Relaxed structures from a DFT study of Si at the Σ7 (321)[-111] symmetric tilt grain boundary in bcc Mo

They can include metastable forms and reference structures, such as a clean host or a free molecule. Learned potentials proposed many of the starting structures, and made any amorphous part.

A periodic cell (Mo149Si), relaxed in r2SCAN with the first 20 atoms held:
150
Lattice="7.2764 6.8065 0 -6.3669 6.8065 0 0 0 25.7458" pbc="T T T"
Mo -0.894 1.156 0.536
Mo -4.533 7.961 0.536
Mo -1.804 7.962 0.536
Mo 0.925 7.962 0.536
Mo 3.654 7.962 0.536
Mo -1.869 3.673 0.943
Mo 0.859 3.672 0.943
Mo 3.588 3.673 0.943
Mo -0.05 10.479 0.943
Mo 2.678 10.479 0.943
Mo 0.036 1.312 23.963
Mo -3.602 8.119 23.963
Mo -0.873 8.119 23.963
Mo 1.855 8.119 23.963
Mo 4.584 8.119 23.963
Mo -2.767 5.698 24.999
Mo -0.039 5.698 24.999
Mo 2.69 5.698 24.999
Mo 5.419 5.698 24.999
Mo 1.78 12.504 24.999
Mo -5.476 5.993 2.048
Mo -2.747 5.992 2.046
Mo -0.018 5.994 2.048
Mo 2.709 5.994 2.048
Mo 5.438 5.993 2.049
Mo -0.022 1.677 2.904
Mo -3.66 8.485 2.903
Mo -0.931 8.483 2.903
Mo 1.798 8.484 2.903
Mo 4.525 8.484 2.904
Mo -3.652 4.063 3.644
Mo -0.922 4.062 3.643
Mo 1.807 4.062 3.641
Mo -1.832 10.869 3.644
Mo 0.895 10.868 3.644
Mo -4.583 6.492 4.545
Mo -1.852 6.495 4.545
Mo 0.876 6.493 4.547
Mo 3.605 6.494 4.548
Mo 6.332 6.493 4.547
Mo -1.853 2.125 5.383
Mo 0.876 2.125 5.381
Mo -2.761 8.932 5.383
Mo -0.03 8.933 5.382
Mo 2.696 8.932 5.384
Mo -2.754 4.541 6.202
Mo -0.022 4.543 6.201
Mo 2.707 4.542 6.207
Mo -0.936 11.348 6.206
Mo 1.791 11.349 6.206
Mo -0.032 0.175 7.062
Mo -3.668 6.98 7.057
Mo -0.934 6.98 7.061
Mo 1.796 6.981 7.067
Mo 4.519 6.979 7.064
Mo -0.942 2.6 7.929
Mo 1.788 2.602 7.923
Mo -1.844 9.404 7.929
Mo 0.879 9.405 7.934
Mo 3.606 9.406 7.933
Mo -4.574 5.008 8.717
Mo -1.838 5.015 8.716
Mo 0.888 5.008 8.715
Mo 3.609 5.01 8.733
Mo -0.041 11.818 8.739
Mo -5.48 7.47 9.57
Mo -2.744 7.47 9.565
Mo -0.005 7.462 9.582
Mo 2.707 7.465 9.585
Mo 5.432 7.47 9.583
Mo 2.707 3.038 10.509
Mo -2.751 3.055 10.537
Mo -0.023 3.055 10.532
Mo -0.928 9.85 10.546
Mo 1.799 9.859 10.545
Mo -3.691 5.459 11.111
Mo -0.958 5.459 11.104
Mo 0.843 12.262 11.117
Mo 1.77 5.433 11.172
Mo 4.442 5.443 11.167
Mo -0.897 1.113 12.113
Mo -4.543 7.9 12.101
Mo -1.811 7.908 12.12
Mo 0.924 7.904 12.133
Mo 3.643 7.889 12.139
Mo -2.741 5.71 13.417
Mo 0.007 5.7 13.416
Mo 5.433 5.733 13.431
Mo 1.793 12.51 13.418
Si 2.748 5.745 13.455
Mo -2.668 10.019 13.701
Mo -1.763 3.186 13.777
Mo 0.99 3.251 13.764
Mo 0.058 10.001 13.786
Mo 2.787 9.999 13.795
Mo 0.958 7.647 14.885
Mo -4.514 7.682 14.893
Mo -1.789 7.673 14.895
Mo 3.676 7.672 14.906
Mo 6.413 7.691 14.905
Mo 4.542 5.171 15.727
Mo -3.614 5.161 15.758
Mo -0.887 5.156 15.767
Mo 1.846 5.159 15.751
Mo 0.933 11.969 15.759
Mo 0.019 2.781 16.493
Mo 2.747 2.776 16.491
Mo -0.886 9.574 16.473
Mo 1.839 9.58 16.497
Mo 4.565 9.581 16.505
Mo -5.42 7.142 17.396
Mo -2.694 7.145 17.394
Mo 0.039 7.141 17.387
Mo 2.766 7.137 17.404
Mo 5.495 7.145 17.4
Mo -1.785 4.699 18.235
Mo 0.941 4.691 18.242
Mo 3.668 4.693 18.229
Mo 0.02 11.502 18.216
Mo 2.757 11.498 18.232
Mo -1.796 9.078 19.046
Mo 0.927 9.075 19.049
Mo -0.889 2.271 19.053
Mo 1.839 2.272 19.053
Mo 3.658 9.078 19.054
Mo -3.617 6.632 19.913
Mo -0.888 6.629 19.91
Mo 1.842 6.631 19.911
Mo 4.571 6.628 19.912
Mo 0.932 13.435 19.913
Mo -2.708 4.196 20.783
Mo 0.021 4.195 20.787
Mo 2.753 4.194 20.776
Mo -0.888 11 20.779
Mo 1.838 11.003 20.779
Mo 0.92 1.783 21.568
Mo -2.717 8.588 21.565
Mo 0.011 8.589 21.566
Mo 2.739 8.588 21.566
Mo 5.469 8.587 21.569
Mo -4.542 6.114 22.43
Mo -1.814 6.114 22.431
Mo 0.915 6.113 22.428
Mo 3.643 6.112 22.429
Mo 6.371 6.114 22.429
Mo -0.913 3.732 23.398
Mo 1.815 3.732 23.402
Mo -1.825 10.539 23.398
Mo 0.904 10.539 23.398
Mo 3.632 10.538 23.397

A periodic cell (Mo149Si), relaxed in r2SCAN with the first 20 atoms held:
150
Lattice="7.2764 6.8065 0 -6.3669 6.8065 0 0 0 25.7458" pbc="T T T"
Mo -0.894 1.156 0.536
Mo -4.533 7.961 0.536
Mo -1.804 7.962 0.536
Mo 0.925 7.962 0.536
Mo 3.654 7.962 0.536
Mo -1.869 3.673 0.943
Mo 0.859 3.672 0.943
Mo 3.588 3.673 0.943
Mo -0.05 10.479 0.943
Mo 2.678 10.479 0.943
Mo 0.036 1.312 23.963
Mo -3.602 8.119 23.963
Mo -0.873 8.119 23.963
Mo 1.855 8.119 23.963
Mo 4.584 8.119 23.963
Mo -2.767 5.698 24.999
Mo -0.039 5.698 24.999
Mo 2.69 5.698 24.999
Mo 5.419 5.698 24.999
Mo 1.78 12.504 24.999
Mo -5.481 6.016 2.05
Mo -0.023 6.016 2.044
Mo -2.752 6.016 2.05
Mo 2.707 6.017 2.05
Mo 5.434 6.015 2.05
Mo -0.028 1.714 2.899
Mo -3.667 8.521 2.9
Mo -0.938 8.523 2.902
Mo 1.791 8.524 2.901
Mo 4.52 8.524 2.901
Mo -3.657 4.107 3.646
Mo -0.927 4.106 3.641
Mo 1.801 4.104 3.632
Mo -1.835 10.911 3.646
Mo 0.893 10.911 3.647
Mo -4.587 6.547 4.545
Mo 0.872 6.55 4.546
Mo 3.599 6.55 4.544
Mo 6.33 6.547 4.545
Mo -1.857 6.551 4.543
Mo -1.857 2.192 5.383
Mo 0.87 2.19 5.386
Mo -2.768 8.999 5.384
Mo -0.039 9 5.388
Mo 2.689 8.998 5.386
Mo -2.761 4.612 6.202
Mo -0.026 4.617 6.194
Mo 2.703 4.614 6.19
Mo -0.939 11.419 6.203
Mo 1.778 11.423 6.217
Mo 4.515 7.067 7.048
Mo -0.029 0.26 7.055
Mo -3.671 7.066 7.06
Mo -0.944 7.07 7.061
Mo 1.784 7.074 7.057
Mo -0.95 2.687 7.929
Mo 1.787 2.695 7.937
Mo -1.856 9.502 7.941
Mo 3.602 9.5 7.937
Mo 0.88 9.492 7.952
Mo -4.581 5.103 8.71
Mo -1.85 5.103 8.701
Mo 0.871 5.089 8.679
Mo 3.596 5.096 8.679
Mo -0.053 11.919 8.732
Mo -5.466 7.601 9.574
Mo -2.751 7.595 9.575
Mo -0.032 7.6 9.572
Mo 2.735 7.563 9.584
Mo 5.446 7.595 9.557
Mo -2.742 3.15 10.572
Mo -0.005 3.151 10.565
Mo 2.739 3.188 10.616
Mo -0.93 9.974 10.621
Mo 1.797 9.954 10.579
Mo 1.735 5.59 11.03
Si 4.413 5.625 11.001
Mo -3.707 5.565 11.069
Mo -0.97 5.574 11.063
Mo 0.801 12.383 11.075
Mo -0.89 1.122 12.13
Mo -4.531 7.933 12.141
Mo -1.804 7.922 12.146
Mo 0.935 7.931 12.142
Mo 3.68 7.923 12.13
Mo 2.784 5.531 13.287
Mo 5.459 5.522 13.303
Mo -2.726 5.59 13.374
Mo 0.024 5.58 13.369
Mo 1.814 12.393 13.369
Mo -1.761 3.084 13.834
Mo 0.953 3.08 13.838
Mo 0.065 9.882 13.82
Mo 2.795 9.897 13.826
Mo -2.683 9.872 13.871
Mo -4.521 7.537 14.91
Mo -1.776 7.54 14.912
Mo 0.966 7.529 14.897
Mo 3.676 7.536 14.88
Mo 6.384 7.532 14.887
Mo -3.609 5.069 15.75
Mo -0.876 5.066 15.747
Mo 1.862 5.071 15.733
Mo 4.588 5.062 15.716
Mo 0.929 11.873 15.737
Mo 0.022 2.678 16.502
Mo 2.752 2.679 16.505
Mo -0.881 9.481 16.504
Mo 1.843 9.482 16.496
Mo 4.569 9.482 16.495
Mo 2.776 7.047 17.387
Mo -5.423 7.055 17.395
Mo -2.69 7.053 17.401
Mo 0.045 7.051 17.397
Mo 5.494 7.05 17.387
Mo -1.784 4.617 18.233
Mo 0.945 4.617 18.23
Mo 3.673 4.617 18.23
Mo 0.032 11.424 18.23
Mo 2.761 11.423 18.23
Mo -0.888 2.202 19.052
Mo 1.84 2.202 19.055
Mo -1.795 9.009 19.054
Mo 0.936 9.007 19.053
Mo 3.661 9.008 19.051
Mo -3.615 6.571 19.914
Mo -0.884 6.571 19.912
Mo 1.845 6.571 19.911
Mo 4.573 6.572 19.911
Mo 0.932 13.378 19.912
Mo -2.705 4.15 20.783
Mo 0.025 4.149 20.784
Mo 2.753 4.149 20.78
Mo -0.885 10.956 20.781
Mo 1.843 10.956 20.784
Mo 0.923 1.742 21.566
Mo -2.715 8.549 21.566
Mo 0.015 8.549 21.566
Mo 2.742 8.549 21.566
Mo 5.47 8.548 21.565
Mo -4.541 6.088 22.432
Mo -1.813 6.089 22.433
Mo 0.917 6.088 22.432
Mo 3.644 6.087 22.431
Mo 6.373 6.088 22.432
Mo -0.912 3.718 23.403
Mo 1.816 3.72 23.404
Mo -1.822 10.526 23.401
Mo 0.906 10.525 23.402
Mo 3.636 10.525 23.404

A periodic cell (Mo150Si), relaxed in r2SCAN with the first 20 atoms held:
151
Lattice="7.2764 6.8065 0 -6.3669 6.8065 0 0 0 25.7458" pbc="T T T"
Mo -0.894 1.156 0.536
Mo -4.533 7.961 0.536
Mo -1.804 7.962 0.536
Mo 0.925 7.962 0.536
Mo 3.654 7.962 0.536
Mo -1.869 3.673 0.943
Mo 0.859 3.672 0.943
Mo 3.588 3.673 0.943
Mo -0.05 10.479 0.943
Mo 2.678 10.479 0.943
Mo 0.036 1.312 23.963
Mo -3.602 8.119 23.963
Mo -0.873 8.119 23.963
Mo 1.855 8.119 23.963
Mo 4.584 8.119 23.963
Mo -2.767 5.698 24.999
Mo -0.039 5.698 24.999
Mo 2.69 5.698 24.999
Mo 5.419 5.698 24.999
Mo 1.78 12.504 24.999
Mo -5.465 6.013 2.03
Mo -2.735 6.013 2.029
Mo -0.006 6.013 2.028
Mo 2.724 6.012 2.028
Mo 5.45 6.011 2.029
Mo -0.01 1.71 2.876
Mo -3.647 8.517 2.877
Mo -0.921 8.518 2.879
Mo 1.807 8.516 2.881
Mo 4.536 8.515 2.877
Mo -3.64 4.1 3.612
Mo -0.909 4.097 3.611
Mo 1.821 4.1 3.613
Mo -1.817 10.905 3.618
Mo 0.906 10.905 3.614
Mo -4.564 6.543 4.51
Mo -1.834 6.543 4.508
Mo 0.895 6.541 4.507
Mo 3.624 6.538 4.513
Mo 6.351 6.54 4.511
Mo -1.828 2.18 5.334
Mo 0.907 2.182 5.332
Mo -2.736 8.994 5.343
Mo -0.016 8.992 5.348
Mo 2.711 8.987 5.337
Mo -2.732 4.607 6.144
Mo 0.01 4.605 6.148
Mo 2.734 4.606 6.157
Mo -0.908 11.413 6.167
Mo 1.811 11.416 6.159
Mo 0 0.248 7.014
Mo 4.546 7.046 7.011
Mo -3.643 7.058 7.009
Mo -0.912 7.068 7.01
Mo 1.815 7.053 7.014
Mo -0.881 2.668 7.832
Mo 3.621 9.478 7.831
Mo 1.839 2.675 7.861
Mo -1.827 9.496 7.895
Mo 0.901 9.496 7.888
Mo -4.554 5.111 8.645
Mo -1.809 5.115 8.586
Mo 0.939 5.105 8.639
Mo 3.652 5.091 8.673
Mo 0.008 11.894 8.68
Mo -5.429 7.547 9.533
Mo 5.481 7.548 9.512
Mo -2.73 7.582 9.54
Mo 0.008 7.605 9.518
Mo 2.729 7.564 9.523
Mo -2.756 3.123 10.197
Mo 0.11 3.148 10.366
Mo 2.771 3.141 10.527
Mo 1.829 9.938 10.517
Mo -0.888 9.955 10.538
Mo 1.812 5.607 11.049
Mo -0.904 5.667 10.951
Mo -3.639 5.518 11.058
Mo 4.517 5.6 11.075
Mo 0.891 12.37 11.071
Mo -0.865 1.194 12.091
Mo -4.494 7.946 12.116
Mo -1.753 7.949 12.145
Mo 0.989 7.952 12.132
Si -1.575 3.685 12.212
Mo 3.723 8.02 12.176
Mo -0.045 5.53 13.412
Mo 2.69 5.609 13.391
Mo 5.429 5.631 13.398
Mo -2.756 5.661 13.423
Mo 1.809 12.443 13.403
Mo 0.916 3.073 13.897
Mo -2.725 9.915 13.859
Mo 0.011 9.921 13.871
Mo 2.702 9.92 13.939
Mo -1.904 3.059 14.399
Mo -4.562 7.571 14.94
Mo -1.839 7.569 14.933
Mo 0.869 7.551 14.908
Mo 3.587 7.535 14.972
Mo 6.347 7.522 14.973
Mo -3.672 5.101 15.846
Mo -0.915 5.101 15.845
Mo 1.805 5.071 15.789
Mo 4.531 5.076 15.776
Mo 0.899 11.894 15.786
Mo 2.707 2.689 16.543
Mo -0.937 9.5 16.532
Mo 1.779 9.497 16.546
Mo 0.011 2.674 16.625
Mo 4.492 9.471 16.685
Mo 2.706 7.046 17.44
Mo -2.738 7.071 17.445
Mo -0.005 7.069 17.436
Mo 5.45 7.046 17.462
Mo -5.466 7.065 17.453
Mo -1.822 4.632 18.309
Mo 0.91 4.623 18.288
Mo 3.633 4.619 18.273
Mo -0.007 11.427 18.272
Mo 2.711 11.439 18.296
Mo -0.914 2.207 19.121
Mo 1.819 2.209 19.11
Mo -1.831 9.018 19.087
Mo 0.889 9.013 19.09
Mo 3.611 9.011 19.118
Mo -3.645 6.579 19.954
Mo -0.914 6.579 19.952
Mo 1.811 6.573 19.952
Mo 4.54 6.568 19.951
Mo 0.902 13.383 19.956
Mo -2.732 4.155 20.828
Mo 0.002 4.153 20.827
Mo 2.73 4.153 20.819
Mo -0.912 10.959 20.815
Mo 1.811 10.962 20.824
Mo 0.909 1.746 21.596
Mo -2.73 8.553 21.591
Mo -0.007 8.553 21.586
Mo 2.72 8.55 21.589
Mo 5.451 8.553 21.596
Mo -4.557 6.089 22.456
Mo -1.828 6.09 22.456
Mo 0.901 6.088 22.454
Mo 3.63 6.087 22.454
Mo 6.356 6.088 22.455
Mo -0.92 3.719 23.427
Mo 1.809 3.718 23.428
Mo -1.83 10.524 23.424
Mo 0.898 10.524 23.422
Mo 3.627 10.525 23.428

A periodic cell (Mo149Si), relaxed in r2SCAN with the first 20 atoms held:
150
Lattice="7.2764 6.8065 0 -6.3669 6.8065 0 0 0 25.7458" pbc="T T T"
Mo -0.894 1.156 0.536
Mo -4.533 7.961 0.536
Mo -1.804 7.962 0.536
Mo 0.925 7.962 0.536
Mo 3.654 7.962 0.536
Mo -1.869 3.673 0.943
Mo 0.859 3.672 0.943
Mo 3.588 3.673 0.943
Mo -0.05 10.479 0.943
Mo 2.678 10.479 0.943
Mo 0.036 1.312 23.963
Mo -3.602 8.119 23.963
Mo -0.873 8.119 23.963
Mo 1.855 8.119 23.963
Mo 4.584 8.119 23.963
Mo -2.767 5.698 24.999
Mo -0.039 5.698 24.999
Mo 2.69 5.698 24.999
Mo 5.419 5.698 24.999
Mo 1.78 12.504 24.999
Mo -5.474 5.995 2.046
Mo -2.747 5.995 2.046
Mo -0.018 5.995 2.046
Mo 2.71 5.995 2.047
Mo 5.44 5.994 2.045
Mo -0.021 1.679 2.902
Mo -3.659 8.486 2.901
Mo -0.931 8.486 2.902
Mo 1.797 8.486 2.902
Mo 4.526 8.487 2.901
Mo -3.65 4.066 3.641
Mo -0.921 4.065 3.64
Mo 1.806 4.066 3.641
Mo -1.832 10.872 3.642
Mo 0.898 10.872 3.64
Mo -4.579 6.498 4.544
Mo -1.85 6.499 4.545
Mo 0.876 6.498 4.545
Mo 3.605 6.498 4.544
Mo 6.335 6.498 4.543
Mo -1.851 2.131 5.377
Mo 0.88 2.131 5.379
Mo -2.759 8.938 5.379
Mo -0.032 8.938 5.381
Mo 2.696 8.937 5.379
Mo -2.75 4.55 6.199
Mo -0.024 4.549 6.201
Mo 2.706 4.549 6.199
Mo -0.932 11.354 6.199
Mo 1.798 11.355 6.201
Mo -0.025 0.184 7.053
Mo -3.661 6.989 7.059
Mo -0.938 6.989 7.065
Mo 1.788 6.991 7.061
Mo 4.521 6.989 7.055
Mo -0.936 2.609 7.922
Mo 1.794 2.607 7.924
Mo -1.849 9.414 7.931
Mo 0.879 9.415 7.926
Mo 3.61 9.417 7.923
Mo -4.565 5.025 8.712
Mo -1.838 5.024 8.723
Mo 0.886 5.021 8.716
Mo 3.612 5.02 8.712
Mo -0.025 11.824 8.71
Mo -5.471 7.475 9.568
Mo -2.743 7.482 9.596
Mo -0.028 7.486 9.594
Mo 2.707 7.482 9.568
Mo 5.437 7.48 9.563
Mo -2.744 3.061 10.52
Mo -0.023 3.06 10.513
Mo 2.709 3.06 10.538
Mo -0.927 9.866 10.539
Mo 1.806 9.876 10.523
Mo -3.672 5.459 11.134
Mo -0.954 5.455 11.135
Mo 1.751 5.459 11.119
Mo 4.49 5.467 11.105
Mo 0.862 12.277 11.101
Mo -0.903 1.104 12.115
Mo -4.553 7.916 12.106
Mo 0.945 7.933 12.113
Mo 3.66 7.916 12.112
Mo -1.817 7.938 12.206
Mo 2.686 5.701 13.421
Mo 5.44 5.695 13.416
Mo 1.798 12.492 13.42
Mo -2.747 5.746 13.458
Mo -0.065 5.788 13.471
Mo 0.947 3.196 13.731
Mo -1.772 3.205 13.768
Mo -2.696 10.009 13.779
Mo 0.015 9.97 13.824
Mo 2.77 9.986 13.757
Mo -4.52 7.65 14.906
Mo 0.96 7.673 14.93
Mo 3.664 7.664 14.907
Mo 6.412 7.668 14.902
Si -1.764 7.68 14.971
Mo -3.622 5.149 15.779
Mo -0.897 5.151 15.787
Mo 1.838 5.156 15.769
Mo 4.57 5.165 15.762
Mo 0.931 11.955 15.771
Mo 2.77 2.735 16.448
Mo 0.019 2.77 16.49
Mo -0.887 9.572 16.511
Mo 1.845 9.58 16.51
Mo 4.564 9.566 16.495
Mo -5.427 7.129 17.4
Mo -2.705 7.119 17.413
Mo 0.007 7.136 17.382
Mo 2.765 7.13 17.407
Mo 5.492 7.137 17.396
Mo -1.791 4.674 18.249
Mo 0.953 4.668 18.23
Mo 3.669 4.685 18.233
Mo 0.027 11.492 18.238
Mo 2.753 11.486 18.246
Mo -0.89 2.261 19.053
Mo 1.837 2.264 19.051
Mo -1.804 9.069 19.056
Mo 0.928 9.067 19.061
Mo 3.657 9.065 19.06
Mo -3.614 6.619 19.918
Mo -0.888 6.617 19.919
Mo 1.83 6.621 19.903
Mo 4.568 6.617 19.915
Mo 0.933 13.43 19.917
Mo -2.709 4.189 20.785
Mo 0.022 4.188 20.783
Mo 2.749 4.186 20.784
Mo -0.89 10.994 20.783
Mo 1.839 10.995 20.783
Mo 0.923 1.773 21.563
Mo -2.72 8.582 21.566
Mo 0.01 8.582 21.567
Mo 2.738 8.58 21.567
Mo 5.469 8.583 21.57
Mo -4.544 6.109 22.435
Mo -1.813 6.111 22.427
Mo 0.916 6.108 22.43
Mo 3.642 6.111 22.429
Mo 6.371 6.11 22.432
Mo -0.914 3.73 23.396
Mo 1.814 3.731 23.4
Mo -1.824 10.537 23.4
Mo 0.903 10.535 23.403
Mo 3.631 10.538 23.4

A periodic cell (Mo149Si), relaxed in r2SCAN with the first 20 atoms held:
150
Lattice="7.2764 6.8065 0 -6.3669 6.8065 0 0 0 25.7458" pbc="T T T"
Mo -0.894 1.156 0.536
Mo -4.533 7.961 0.536
Mo -1.804 7.962 0.536
Mo 0.925 7.962 0.536
Mo 3.654 7.962 0.536
Mo -1.869 3.673 0.943
Mo 0.859 3.672 0.943
Mo 3.588 3.673 0.943
Mo -0.05 10.479 0.943
Mo 2.678 10.479 0.943
Mo 0.036 1.312 23.963
Mo -3.602 8.119 23.963
Mo -0.873 8.119 23.963
Mo 1.855 8.119 23.963
Mo 4.584 8.119 23.963
Mo -2.767 5.698 24.999
Mo -0.039 5.698 24.999
Mo 2.69 5.698 24.999
Mo 5.419 5.698 24.999
Mo 1.78 12.504 24.999
Mo -5.471 5.995 2.046
Mo -2.739 5.994 2.042
Mo -0.013 5.995 2.047
Mo 2.715 5.995 2.046
Mo 5.442 5.996 2.047
Mo -0.017 1.681 2.898
Mo -3.654 8.486 2.902
Mo -0.927 8.486 2.901
Mo 1.803 8.486 2.901
Mo 4.531 8.487 2.901
Mo -3.644 4.066 3.64
Mo -0.914 4.065 3.642
Mo 1.814 4.065 3.641
Mo -1.824 10.871 3.641
Mo 0.903 10.87 3.639
Mo -4.571 6.498 4.538
Mo -1.842 6.497 4.546
Mo 0.886 6.497 4.544
Mo 3.612 6.498 4.546
Mo 6.343 6.499 4.542
Mo -1.84 2.133 5.377
Mo 0.891 2.129 5.383
Mo -2.75 8.937 5.383
Mo -0.022 8.937 5.382
Mo 2.707 8.936 5.379
Mo -2.74 4.55 6.2
Mo -0.007 4.548 6.202
Mo 2.718 4.55 6.199
Mo -0.922 11.356 6.2
Mo 1.806 11.355 6.2
Mo -0.012 0.185 7.055
Mo -3.648 6.986 7.055
Mo -0.921 6.986 7.058
Mo 1.797 6.989 7.071
Mo 4.534 6.988 7.058
Mo -0.921 2.608 7.926
Mo 1.808 2.611 7.931
Mo -1.837 9.416 7.929
Mo 0.896 9.415 7.922
Mo 3.622 9.413 7.922
Mo -4.56 5.017 8.709
Mo -1.825 5.013 8.705
Mo 0.912 5.008 8.719
Mo 3.633 5.025 8.715
Mo -0.009 11.828 8.709
Mo -5.46 7.483 9.57
Mo -2.739 7.474 9.564
Mo -0.022 7.487 9.6
Mo 2.728 7.482 9.569
Mo 5.456 7.49 9.576
Mo -2.725 3.054 10.527
Mo 0.005 3.069 10.53
Mo -0.895 9.874 10.503
Mo 1.829 9.881 10.526
Mo 2.753 3.033 10.58
Mo -3.678 5.471 11.103
Mo -0.951 5.478 11.093
Mo 1.788 5.467 11.107
Mo 4.512 5.473 11.115
Mo 0.87 12.269 11.107
Mo -0.851 1.114 12.123
Mo -4.52 7.9 12.121
Si -1.768 7.941 12.056
Mo 0.97 7.929 12.124
Mo 3.662 7.92 12.127
Mo -2.747 5.711 13.407
Mo -0.03 5.725 13.404
Mo 2.701 5.693 13.42
Mo 5.44 5.702 13.423
Mo 1.8 12.503 13.422
Mo -1.772 3.185 13.779
Mo 0.94 3.194 13.777
Mo -2.717 9.994 13.759
Mo 0.059 9.972 13.773
Mo 2.776 9.984 13.805
Mo -1.818 7.68 14.827
Mo -4.556 7.652 14.924
Mo 0.934 7.655 14.915
Mo 3.654 7.657 14.921
Mo 6.369 7.658 14.912
Mo -3.616 5.149 15.752
Mo -0.894 5.15 15.758
Mo 1.831 5.143 15.761
Mo 4.56 5.143 15.766
Mo 0.921 11.945 15.765
Mo -0.002 2.766 16.5
Mo 2.731 2.762 16.483
Mo -0.91 9.563 16.49
Mo 1.823 9.572 16.503
Mo 4.551 9.573 16.508
Mo -5.437 7.127 17.406
Mo -2.709 7.132 17.383
Mo 0.011 7.131 17.385
Mo 2.749 7.125 17.407
Mo 5.479 7.127 17.409
Mo -1.802 4.687 18.236
Mo 0.928 4.682 18.238
Mo 3.657 4.682 18.238
Mo 0.015 11.485 18.238
Mo 2.746 11.493 18.242
Mo -0.9 2.262 19.06
Mo 1.828 2.259 19.055
Mo -1.812 9.065 19.051
Mo 0.917 9.066 19.056
Mo 3.647 9.068 19.059
Mo -3.625 6.621 19.917
Mo -0.899 6.622 19.913
Mo 1.828 6.622 19.914
Mo 4.561 6.62 19.919
Mo 0.922 13.429 19.921
Mo -2.714 4.191 20.786
Mo 0.014 4.189 20.785
Mo 2.742 4.188 20.784
Mo -0.896 10.993 20.786
Mo 1.833 10.994 20.783
Mo 0.914 1.776 21.569
Mo -2.725 8.583 21.569
Mo 0.004 8.583 21.568
Mo 2.733 8.582 21.569
Mo 5.462 8.585 21.571
Mo -4.546 6.11 22.432
Mo -1.817 6.111 22.43
Mo 0.91 6.109 22.431
Mo 3.638 6.11 22.431
Mo 6.368 6.109 22.432
Mo -0.918 3.73 23.401
Mo 1.81 3.731 23.401
Mo -1.828 10.537 23.4
Mo 0.902 10.536 23.403
Mo 3.63 10.537 23.4
